Relaxed structures from a DFT study of the Al vacancy at the threading mixed (a+c) dislocation in AlN (P63mc)

They can include metastable forms and reference structures, such as a clean host or a free molecule. Learned potentials proposed many of the starting structures, and made any amorphous part.

The defect in the dipole's cell (Al335N336, charge +1), relaxed in r2SCAN:
671
Lattice="18.421 -18.8895 1.8583 18.7425 18.8895 -2.6399 0 0 9.9566" pbc="T T T"
N 21.325 8.981 -1.498
N 16.702 11.743 -1.472
N 22.892 11.658 -1.533
N 19.828 11.698 -1.422
N 15.28 14.509 -1.381
Al 27.522 7.255 -1.307
N 18.449 14.421 -1.263
N 21.542 14.378 -1.289
Al 25.948 9.863 -1.234
Al 13.501 9.934 -1.141
Al 15.123 7.199 -0.988
Al 24.457 7.22 -1.008
Al 22.882 9.877 -0.972
Al 24.459 12.526 -1.011
N 20.362 17.1 -1.005
N 17.274 17.156 -1.009
Al 26.126 4.62 -0.878
Al 18.277 7.212 -0.864
Al 21.389 7.202 -0.87
Al 16.659 9.918 -0.934
Al 19.793 9.895 -0.877
Al 15.134 12.654 -0.938
Al 16.859 4.513 -0.779
Al 23.083 4.523 -0.771
Al 18.295 12.6 -0.799
Al 21.401 12.572 -0.82
Al 34.51 0.973 -0.712
Al 31.533 1.114 -0.725
Al 19.993 4.516 -0.732
N 31.611 4.532 -0.668
Al 18.708 1.818 -0.554
Al 21.809 1.819 -0.555
Al 24.91 1.86 -0.594
Al 27.965 2.122 -0.649
Al 16.937 15.332 -0.625
Al 20.052 15.285 -0.595
Al 29.628 -0.681 -0.432
Al 33.297 3.727 -0.355
Al 23.607 -0.875 -0.335
Al 26.677 -0.787 -0.329
Al 18.88 18.011 -0.314
Al 25.459 -3.566 -0.073
Al 9.434 0.458 -0.081
N 30.384 -4.292 -0.007
Al 6.535 0.781 0.035
Al 3.475 0.869 0.028
N 7.072 4.413 -0.035
Al 27.18 -6.268 0.21
Al 13.178 -3.673 0.225
Al 28.637 -3.528 0.157
Al 30.595 3.18 0.318
N 8.827 7.095 0.3
Al 5.4 3.539 0.359
N 10.366 4.269 0.478
N 10.406 9.912 0.469
Al 30.358 -6.144 0.564
N 8.71 -4.657 0.63
Al 8.602 3.433 0.584
N 27.5 7.215 0.574
Al 11.764 -6.355 0.699
N 29.19 4.538 0.733
Al 7.178 6.204 0.686
N 11.969 7.11 0.661
N 25.92 9.868 0.652
N 7.172 -7.276 0.807
N 13.524 9.94 0.776
N 32.605 -1.577 0.868
N 15.14 7.188 0.926
N 24.46 7.2 0.88
N 22.868 9.883 0.921
N 24.415 12.556 0.877
Al 10.255 -8.995 0.992
Al 10.265 -3.859 0.992
N 13.694 4.408 0.974
N 26.164 4.548 1.01
Al 10.358 6.119 1.043
Al 29.081 6.411 1.036
N 18.292 7.204 1.041
N 21.398 7.195 1.027
N 16.671 9.923 0.974
N 19.791 9.901 1.024
N 15.151 12.674 0.972
Al 32.208 -3.42 1.087
N 16.882 4.492 1.129
N 23.106 4.503 1.124
Al 27.494 9.003 1.089
N 18.284 12.62 1.104
N 21.373 12.595 1.076
Al 8.74 -6.401 1.208
N 5.81 -4.575 1.164
N 34.463 1.034 1.195
N 31.386 1.443 1.177
N 27.97 1.976 1.236
N 20.016 4.501 1.17
Al 11.939 8.965 1.205
N 12.509 1.609 1.331
N 15.624 1.761 1.325
N 18.73 1.799 1.349
N 21.829 1.801 1.347
N 24.918 1.827 1.307
N 20.003 15.32 1.307
N 16.895 15.363 1.281
N 29.573 -0.563 1.388
Al 13.566 6.254 1.428
Al 26.024 6.35 1.431
Al 24.425 8.985 1.418
Al 13.519 11.775 1.37
N 7.78 -1.962 1.49
Al 12.177 3.435 1.549
N 33.266 3.819 1.537
Al 15.083 9.017 1.47
N 4.705 -1.835 1.587
N 11.316 -1.33 1.627
N 14.359 -0.994 1.635
N 17.453 -0.917 1.578
N 20.544 -0.907 1.558
N 23.629 -0.895 1.565
N 26.69 -0.823 1.563
Al 34.247 -0.804 1.567
Al 16.733 6.311 1.615
Al 22.961 6.306 1.609
Al 18.231 9.011 1.598
Al 21.345 8.989 1.584
Al 16.691 11.725 1.597
Al 22.911 11.653 1.554
N 18.831 18.054 1.584
N 22.285 -14.391 1.673
N 16.071 -14.272 1.73
N 19.151 -14.343 1.656
Al 7.371 -3.742 1.723
Al 15.343 3.581 1.731
Al 24.676 3.638 1.742
Al 27.721 3.759 1.694
Al 19.864 6.31 1.669
Al 19.827 11.687 1.656
Al 15.252 14.458 1.685
N 20.9 -11.69 1.828
N 19.251 -3.614 1.758
N 22.355 -3.616 1.754
N 25.491 -3.587 1.836
Al 31.346 -0.523 1.785
N 9.409 0.488 1.783
Al 18.482 3.613 1.803
Al 21.593 3.611 1.804
Al 18.429 14.394 1.81
Al 21.53 14.357 1.793
Al 18.824 -17.978 1.891
N 17.792 -11.65 1.888
N 24.058 -11.741 1.911
N 19.411 -8.995 1.921
N 22.536 -9.022 1.919
N 17.835 -6.311 1.94
N 20.936 -6.318 1.869
N 24.066 -6.321 1.926
N 16.178 -3.631 1.857
N 6.542 0.82 1.925
N 3.487 0.898 1.927
Al 33.037 2.029 1.943
N 30.174 3.99 1.907
Al 4.379 -3.643 1.971
N 28.67 -3.494 2.042
Al 14.138 0.835 2.014
Al 17.217 0.899 2.005
Al 20.31 0.907 2.007
Al 23.407 0.922 1.998
Al 26.496 0.996 1.977
Al 29.515 1.257 1.981
N 14.702 -11.637 2.113
N 16.316 -8.989 2.076
N 25.686 -9.034 2.059
N 27.215 -6.269 2.12
N 13.151 -3.753 2.092
Al 17.263 17.123 2.074
Al 20.341 17.074 2.072
Al 17.594 -15.251 2.193
Al 20.686 -15.294 2.16
N 14.774 -6.336 2.161
Al 19.03 -1.802 2.221
Al 22.118 -1.8 2.214
Al 25.209 -1.763 2.244
Al 28.275 -1.67 2.242
Al 11.17 0.526 2.172
Al 15.955 -1.821 2.283
Al 9.477 -1.477 2.325
Al 6.326 -1.014 2.264
Al 3.221 -0.923 2.308
N 5.417 3.575 2.266
Al 19.335 -12.583 2.383
Al 22.445 -12.62 2.389
N 13.255 -8.965 2.411
Al 17.742 -4.507 2.444
Al 20.82 -4.508 2.382
Al 23.942 -4.5 2.422
Al 12.9 -1.963 2.389
Al 31.858 4.723 2.426
Al 16.269 -12.54 2.517
Al 20.964 -9.906 2.478
Al 24.091 -9.937 2.544
Al 19.398 -7.202 2.502
Al 22.502 -7.215 2.489
N 30.406 -6.137 2.488
N 8.607 3.435 2.472
N 11.691 -11.586 2.633
Al 17.878 -9.883 2.559
Al 25.642 -7.205 2.613
N 11.712 -6.335 2.577
Al 14.719 -4.545 2.64
Al 27.115 -4.429 2.59
Al 8.177 1.594 2.635
Al 5.09 1.745 2.629
Al 2.003 1.804 2.613
N 7.207 6.225 2.596
Al 16.335 -7.208 2.659
Al 13.227 -12.54 2.844
Al 27.24 -9.954 2.753
Al 14.814 -9.874 2.808
N 10.139 -3.656 2.765
N 10.207 -8.989 2.869
Al 28.798 -7.13 2.88
N 29.036 6.293 2.911
Al 13.294 -7.2 2.987
N 32.155 -3.419 2.967
Al 7.076 4.373 3.027
N 10.417 6.123 2.966
N 27.448 8.954 2.971
N 8.687 -6.358 3.086
Al 11.7 -4.545 3.094
Al 30.43 -4.309 3.095
N 11.974 8.956 3.123
Al 11.794 -9.847 3.249
N 13.594 6.241 3.339
N 25.982 6.314 3.306
N 24.389 8.962 3.306
N 13.544 11.785 3.286
N 12.154 3.451 3.44
Al 8.798 7.081 3.36
N 15.101 9.016 3.381
N 22.894 11.654 3.444
Al 10.263 -7.238 3.452
N 34.2 -0.756 3.457
N 16.73 6.299 3.521
N 22.93 6.279 3.503
N 18.23 9.009 3.502
N 21.327 8.979 3.48
Al 10.378 9.902 3.531
N 16.703 11.743 3.506
N 7.273 -3.661 3.589
N 31.295 -0.5 3.628
N 15.323 3.563 3.638
N 24.657 3.604 3.634
N 27.761 3.768 3.556
Al 10.43 4.3 3.57
N 19.844 6.292 3.569
N 19.829 11.697 3.556
N 15.276 14.509 3.601
Al 8.828 -4.618 3.746
N 18.455 3.59 3.707
N 21.562 3.583 3.705
Al 11.952 7.12 3.721
Al 27.558 7.213 3.657
Al 25.957 9.849 3.742
N 18.448 14.42 3.715
N 21.542 14.376 3.689
N 18.823 -17.946 3.792
N 29.569 1.37 3.839
N 32.97 2.061 3.813
Al 29.511 4.571 3.801
Al 13.501 9.934 3.837
Al 7.225 -7.259 3.904
N 4.314 -3.601 3.863
N 14.113 0.804 3.91
N 17.186 0.869 3.906
N 20.277 0.879 3.909
N 23.38 0.894 3.903
N 26.502 0.988 3.883
Al 32.623 -1.648 3.983
N 11.153 0.558 4.048
Al 13.672 4.451 4.034
Al 15.124 7.199 3.99
Al 24.471 7.211 3.97
Al 16.66 9.918 4.044
Al 22.886 9.873 4.006
Al 24.462 12.521 3.966
Al 15.133 12.655 4.038
N 20.364 17.098 3.974
N 17.277 17.153 3.976
N 20.695 -15.266 4.064
N 17.586 -15.217 4.092
N 18.995 -1.831 4.12
N 22.088 -1.826 4.115
N 25.186 -1.789 4.145
N 28.244 -1.687 4.101
Al 26.172 4.598 4.077
Al 18.279 7.211 4.114
Al 21.394 7.2 4.108
Al 19.795 9.894 4.101
N 15.917 -1.856 4.179
N 9.421 -1.376 4.228
N 6.268 -0.962 4.167
N 3.166 -0.879 4.209
Al 16.86 4.513 4.199
Al 19.997 4.516 4.245
Al 23.098 4.52 4.205
N 31.591 4.709 4.248
Al 18.295 12.6 4.178
Al 21.403 12.57 4.157
N 19.335 -12.561 4.28
N 22.457 -12.595 4.293
Al 5.826 -4.596 4.26
N 17.705 -4.529 4.339
N 20.796 -4.526 4.283
N 23.933 -4.516 4.329
N 12.882 -2.015 4.269
Al 34.46 1.004 4.263
N 16.26 -12.505 4.405
N 20.962 -9.896 4.378
N 19.377 -7.207 4.399
N 22.497 -7.219 4.394
Al 31.392 1.265 4.366
Al 12.508 1.675 4.401
Al 15.606 1.793 4.399
Al 18.706 1.819 4.425
Al 21.804 1.82 4.426
Al 24.897 1.859 4.401
Al 27.957 2.071 4.381
Al 16.932 15.332 4.351
Al 20.052 15.284 4.383
Al 17.347 -17.032 4.499
N 17.862 -9.87 4.452
N 24.104 -9.928 4.452
N 16.298 -7.208 4.548
N 25.656 -7.211 4.525
N 14.659 -4.576 4.524
N 27.13 -4.445 4.504
Al 29.576 -0.511 4.506
N 8.129 1.655 4.527
N 1.955 1.844 4.51
N 5.048 1.789 4.528
Al 7.73 -2.036 4.587
Al 20.521 -0.889 4.635
Al 23.606 -0.876 4.643
Al 19.184 -14.371 4.738
Al 22.305 -14.418 4.746
N 13.225 -12.411 4.702
N 27.269 -9.96 4.67
N 14.791 -9.842 4.693
Al 4.677 -1.866 4.664
Al 11.288 -1.207 4.721
Al 14.345 -0.949 4.71
Al 17.435 -0.892 4.655
Al 26.679 -0.798 4.652
Al 33.15 3.77 4.653
Al 18.879 18.011 4.661
Al 16.12 -14.299 4.842
N 28.832 -7.142 4.798
Al 19.238 -3.596 4.836
Al 22.334 -3.6 4.827
Al 20.916 -11.703 4.905
N 13.235 -7.219 4.869
Al 20.929 -6.306 4.946
Al 16.178 -3.602 4.942
Al 25.467 -3.565 4.905
Al 9.434 0.457 4.898
N 7.069 4.412 4.943
Al 24.054 -11.753 4.979
Al 17.833 -11.661 4.975
Al 19.425 -8.992 5.002
Al 22.531 -9.021 4.992
Al 17.846 -6.293 5.023
Al 24.047 -6.31 4.998
N 11.616 -4.623 4.963
N 30.4 -4.284 4.991
Al 6.534 0.781 5.013
Al 3.47 0.871 5.006
N 11.736 -9.857 5.127
Al 25.667 -9.035 5.125
Al 28.665 -3.457 5.147
Al 14.793 -11.612 5.213
Al 16.359 -8.971 5.165
Al 27.19 -6.255 5.186
Al 13.178 -3.674 5.203
N 10.202 -7.272 5.331
Al 14.799 -6.309 5.255
Al 5.396 3.539 5.336
N 8.826 7.093 5.278
N 10.404 9.908 5.448
Al 13.311 -8.963 5.504
Al 30.358 -6.142 5.544
N 10.365 4.268 5.456
N 27.482 7.228 5.538
N 8.71 -4.663 5.607
Al 8.6 3.432 5.562
N 11.968 7.109 5.639
N 25.914 9.875 5.628
Al 11.764 -6.359 5.677
Al 7.177 6.202 5.664
Al 11.809 -11.58 5.76
N 7.177 -7.286 5.785
N 29.19 4.567 5.764
N 13.524 9.937 5.755
N 32.611 -1.582 5.882
N 15.14 7.187 5.904
N 24.449 7.21 5.857
N 22.864 9.886 5.898
N 24.413 12.558 5.854
N 15.15 12.668 5.949
Al 10.261 -9.004 5.97
Al 10.265 -3.865 5.967
N 13.694 4.408 5.952
N 26.11 4.574 5.958
Al 10.358 6.118 6.021
Al 29.063 6.429 5.989
N 18.291 7.204 6.019
N 21.395 7.196 6.005
N 16.671 9.921 5.952
N 19.79 9.901 6.002
N 5.811 -4.579 6.142
Al 32.193 -3.411 6.061
N 16.882 4.491 6.108
N 20.014 4.501 6.147
N 23.098 4.503 6.101
Al 27.488 9.01 6.06
N 18.283 12.618 6.082
N 21.371 12.595 6.054
Al 8.742 -6.407 6.186
N 34.496 1.027 6.161
Al 11.938 8.963 6.183
N 29.557 -0.719 6.31
N 31.448 1.325 6.262
N 12.509 1.609 6.309
N 15.624 1.762 6.304
N 18.732 1.799 6.328
N 21.834 1.8 6.328
N 24.938 1.829 6.303
N 28.012 2.009 6.265
Al 13.517 11.772 6.347
N 20.001 15.318 6.285
N 16.891 15.355 6.258
N 17.291 -16.992 6.39
Al 13.565 6.254 6.406
Al 26.011 6.365 6.4
Al 15.083 9.016 6.448
Al 24.42 8.991 6.396
N 7.782 -1.965 6.467
N 20.543 -0.907 6.536
N 23.627 -0.897 6.542
N 26.686 -0.838 6.548
Al 34.236 -0.802 6.533
Al 12.177 3.435 6.527
N 33.254 3.806 6.535
Al 22.91 11.655 6.533
N 19.132 -14.345 6.636
N 4.706 -1.837 6.566
N 11.318 -1.328 6.605
N 14.36 -0.992 6.612
N 17.453 -0.917 6.556
Al 27.651 3.793 6.582
Al 16.732 6.311 6.593
Al 19.863 6.309 6.646
Al 22.957 6.307 6.584
Al 18.231 9.01 6.576
Al 21.344 8.989 6.561
Al 16.691 11.722 6.575
Al 19.827 11.687 6.634
N 18.826 18.051 6.561
N 22.278 -14.392 6.652
N 16.017 -14.28 6.729
Al 7.372 -3.745 6.7
N 19.25 -3.614 6.736
N 22.353 -3.617 6.732
Al 31.247 -0.509 6.723
Al 15.343 3.581 6.709
Al 24.663 3.64 6.722
Al 15.25 14.447 6.657
N 20.894 -11.692 6.807
N 20.935 -6.318 6.848
N 16.179 -3.629 6.835
N 25.486 -3.593 6.816
N 9.409 0.487 6.762
Al 18.481 3.612 6.781
Al 21.589 3.611 6.782
Al 18.429 14.391 6.787
Al 21.529 14.357 6.771
Al 18.808 -17.972 6.868
N 17.782 -11.651 6.868
N 24.055 -11.743 6.889
N 19.408 -8.996 6.899
N 22.534 -9.024 6.897
N 17.836 -6.309 6.919
N 24.063 -6.324 6.905
Al 4.38 -3.646 6.948
N 6.543 0.818 6.903
N 3.49 0.897 6.905
Al 26.565 0.99 6.941
Al 29.805 2.031 6.926
Al 33.066 2.002 6.882
N 30.07 3.963 6.895
N 25.684 -9.038 7.036
Al 14.139 0.836 6.992
Al 17.218 0.899 6.984
Al 20.313 0.906 6.985
Al 23.42 0.919 6.975
Al 17.256 17.113 7.042
Al 20.339 17.072 7.048
Al 20.674 -15.293 7.137
N 14.689 -11.616 7.104
N 16.316 -8.983 7.057
N 14.775 -6.33 7.139
N 27.211 -6.28 7.096
N 13.152 -3.75 7.07
N 28.662 -3.523 7.05
Al 17.557 -15.247 7.174
Al 19.03 -1.802 7.199
Al 22.117 -1.8 7.191
Al 25.208 -1.764 7.219
Al 28.299 -1.668 7.209
Al 6.327 -1.016 7.242
Al 11.17 0.526 7.15
N 5.417 3.575 7.244
Al 15.956 -1.82 7.261
Al 9.48 -1.484 7.304
Al 3.221 -0.924 7.285
Al 19.325 -12.585 7.361
Al 22.441 -12.621 7.367
N 13.253 -8.949 7.386
Al 17.742 -4.506 7.423
Al 20.818 -4.509 7.36
Al 23.938 -4.502 7.399
Al 12.902 -1.96 7.367
N 8.606 3.434 7.449
Al 31.771 4.601 7.357
Al 16.249 -12.54 7.493
Al 17.874 -9.884 7.538
Al 20.962 -9.908 7.456
Al 24.089 -9.939 7.522
Al 19.397 -7.203 7.48
Al 22.5 -7.217 7.468
N 30.403 -6.148 7.464
N 11.687 -11.544 7.633
Al 16.335 -7.204 7.638
Al 25.639 -7.211 7.589
N 11.709 -6.327 7.556
Al 14.719 -4.542 7.618
Al 27.105 -4.443 7.56
Al 8.178 1.593 7.612
Al 5.091 1.744 7.606
Al 2.007 1.803 7.589
N 7.206 6.224 7.574
Al 27.238 -9.956 7.731
N 10.137 -3.649 7.739
Al 13.204 -12.531 7.843
Al 14.809 -9.863 7.788
N 10.199 -8.974 7.848
Al 28.795 -7.134 7.856
N 32.15 -3.433 7.949
N 10.416 6.123 7.945
N 28.986 6.389 7.863
N 27.435 8.978 7.947
Al 13.294 -7.189 7.964
Al 30.401 -4.314 8.048
Al 7.076 4.373 8.005
N 8.683 -6.351 8.064
Al 11.699 -4.538 8.071
N 11.973 8.956 8.101
Al 11.789 -9.817 8.231
N 13.593 6.241 8.317
N 25.966 6.33 8.288
Al 8.798 7.08 8.338
N 24.383 8.97 8.286
N 13.543 11.786 8.265
Al 10.259 -7.227 8.432
N 34.183 -0.768 8.432
N 12.154 3.451 8.418
N 15.1 9.016 8.36
N 27.66 3.802 8.481
Al 10.43 4.3 8.548
Al 29.276 4.687 8.536
N 16.729 6.299 8.5
N 19.842 6.292 8.548
N 22.922 6.281 8.481
N 18.229 9.01 8.48
Al 10.377 9.901 8.509
N 7.272 -3.659 8.567
N 31.219 -0.568 8.614
N 15.322 3.563 8.616
N 24.638 3.611 8.62
Al 8.828 -4.612 8.725
N 18.453 3.589 8.686
N 21.556 3.582 8.683
Al 11.952 7.12 8.699
N 18.832 -17.948 8.769
N 4.312 -3.601 8.841
N 26.551 0.99 8.847
N 33.051 2.021 8.772
Al 7.222 -7.255 8.881
Al 32.61 -1.698 8.905
N 14.114 0.804 8.888
N 17.187 0.869 8.884
N 20.28 0.877 8.887
N 23.391 0.892 8.878
N 29.841 1.919 8.9
N 20.695 -15.266 9.041
N 11.154 0.558 9.026
Al 13.671 4.451 9.013
N 17.588 -15.22 9.071
N 18.995 -1.832 9.099
N 22.089 -1.826 9.094
N 25.191 -1.785 9.124
N 28.245 -1.708 9.113
N 6.268 -0.962 9.145
Al 5.825 -4.595 9.239
N 12.882 -2.015 9.247
N 15.917 -1.857 9.158
N 9.422 -1.377 9.208
N 3.164 -0.879 9.187
N 19.331 -12.561 9.258
N 22.456 -12.596 9.271
N 17.703 -4.531 9.317
N 20.794 -4.526 9.261
N 23.929 -4.516 9.308
N 16.25 -12.507 9.379
N 17.858 -9.873 9.43
N 20.96 -9.896 9.357
N 24.102 -9.929 9.43
N 19.375 -7.208 9.377
N 22.495 -7.219 9.372
Al 12.509 1.675 9.379
Al 15.606 1.792 9.377
Al 17.357 -17.036 9.471
N 16.294 -7.214 9.528
N 25.651 -7.217 9.503
N 14.659 -4.577 9.502
N 27.105 -4.465 9.478
N 8.129 1.655 9.505
N 1.963 1.843 9.489
N 5.051 1.79 9.506
N 27.268 -9.961 9.649
Al 7.729 -2.035 9.566
Al 4.676 -1.866 9.642
Al 17.435 -0.893 9.634
Al 20.521 -0.89 9.614
Al 19.185 -14.372 9.713
Al 22.306 -14.418 9.724
N 13.188 -12.49 9.74
N 14.777 -9.859 9.675
Al 11.288 -1.207 9.7
Al 14.345 -0.949 9.689
Al 16.114 -14.303 9.795
N 13.235 -7.217 9.848
N 28.829 -7.143 9.777
Al 19.236 -3.597 9.814
Al 22.331 -3.6 9.805
Al 20.914 -11.703 9.883
Al 20.927 -6.307 9.924
N 11.614 -4.619 9.94
Al 16.177 -3.603 9.92
Al 24.053 -11.754 9.957
Al 17.826 -11.664 9.951
Al 19.422 -8.994 9.979
Al 22.529 -9.022 9.97
Al 17.843 -6.296 10.002
Al 24.045 -6.311 9.976
N 11.735 -9.84 10.108
Al 16.35 -8.982 10.142
Al 25.664 -9.039 10.103
Al 14.773 -11.641 10.184
Al 14.799 -6.309 10.234
N 10.199 -7.264 10.31
Al 13.312 -8.959 10.486
Al 11.797 -11.56 10.723
N 17.315 -16.997 11.371
